Relaxed surfaces of Sc2SiS (I41/amd)

Miller indices refer to the conventional cell with roughly a = 5.3 Å, c = 10.7 Å. A slab's termination, or an adsorbate's site, needn't be the most stable one. Unless it was free, the lattice is the bulk crystal's, which may come from another functional.

A (100) slab (8 S, 16 Sc and 8 Si atoms), relaxed in r2SCAN:
32
Lattice="5.3531 0 0 0 10.7056 0 0 0 22.9296" pbc="T T F"
Si 0 0.012 7.302
Si 2.677 2.664 7.302
S 0 5.393 7.4
S 2.677 7.989 7.4
Sc 0 2.733 7.556
Sc 2.677 5.342 7.595
Sc 0 8.04 7.595
Sc 2.677 10.649 7.556
Sc 0 0.006 10.059
S 0 2.678 10.132
Sc 2.677 2.67 10.059
Sc 0 5.352 10.127
Sc 2.677 8.03 10.127
S 2.677 10.704 10.132
Si 2.677 5.35 10.188
Si 0 8.032 10.188
Si 2.677 2.68 12.742
Si 0 10.703 12.742
Sc 2.677 0 12.802
Sc 0 2.677 12.802
S 0 5.351 12.798
S 2.677 8.031 12.798
Sc 2.677 5.359 12.87
Sc 0 8.023 12.87
Sc 2.677 2.687 15.335
Sc 0 10.695 15.335
Sc 0 5.296 15.374
Sc 2.677 8.086 15.374
S 2.677 0.04 15.529
S 0 2.637 15.529
Si 2.677 5.365 15.627
Si 0 8.017 15.627

A (001) slab (6 S, 12 Sc and 6 Si atoms), relaxed in r2SCAN:
24
Lattice="5.3531 0 0 0 5.3531 0 0 0 28.3078" pbc="T T F"
Si 0 0 7.316
S 2.677 2.677 7.436
Sc 0 2.677 7.545
Sc 2.677 0 7.571
Sc 0 0 10.115
S 2.677 0 10.131
Sc 2.677 2.677 10.122
Si 0 2.677 10.173
S 0 0 12.799
Sc 2.677 0 12.818
Sc 0 2.677 12.842
Si 2.677 2.677 12.807
Sc 0 0 15.466
Si 2.677 0 15.5
S 0 2.677 15.509
Sc 2.677 2.677 15.489
Si 0 0 18.135
Sc 2.677 0 18.186
Sc 0 2.677 18.193
S 2.677 2.677 18.176
Sc 2.677 2.677 20.736
Sc 0 0 20.762
S 2.677 0 20.872
Si 0 2.677 20.991
